Relaxed crystal structures

ScIr2Sn2 (Pmmn), relaxed in r2SCAN:
{"group": "Pmmn", "origin": 2, "cell": {"a": 4.359, "b": 4.492, "c": 9.866}, "sites": [["Sc", "2a", 0.25, 0.25, 0.1752], ["Ir", "2b", 0.25, 0.75, 0.3346], ["Ir", "2b", 0.25, 0.75, 0.9968], ["Sn", "2a", 0.25, 0.25, 0.4931], ["Sn", "2a", 0.25, 0.25, 0.8267]]}

LiScSn2 (P4/mmm), relaxed in r2SCAN:
{"group": "P4/mmm", "cell": {"a": 4.516, "c": 4.197}, "sites": [["Li", "1a", 0, 0, 0], ["Sc", "1c", 0.5, 0.5, 0], ["Sn", "2e", 0, 0.5, 0.5]]}

LiScSn2 (Cmcm), relaxed in r2SCAN:
{"group": "Cmcm", "cell": {"a": 4.25, "b": 19.369, "c": 4.291}, "sites": [["Sc", "4c", 0, 0.1104, 0.25], ["Li", "4c", 0, 0.3292, 0.25], ["Sn", "4c", 0, 0.4537, 0.25], ["Sn", "4c", 0, 0.7489, 0.25]]}
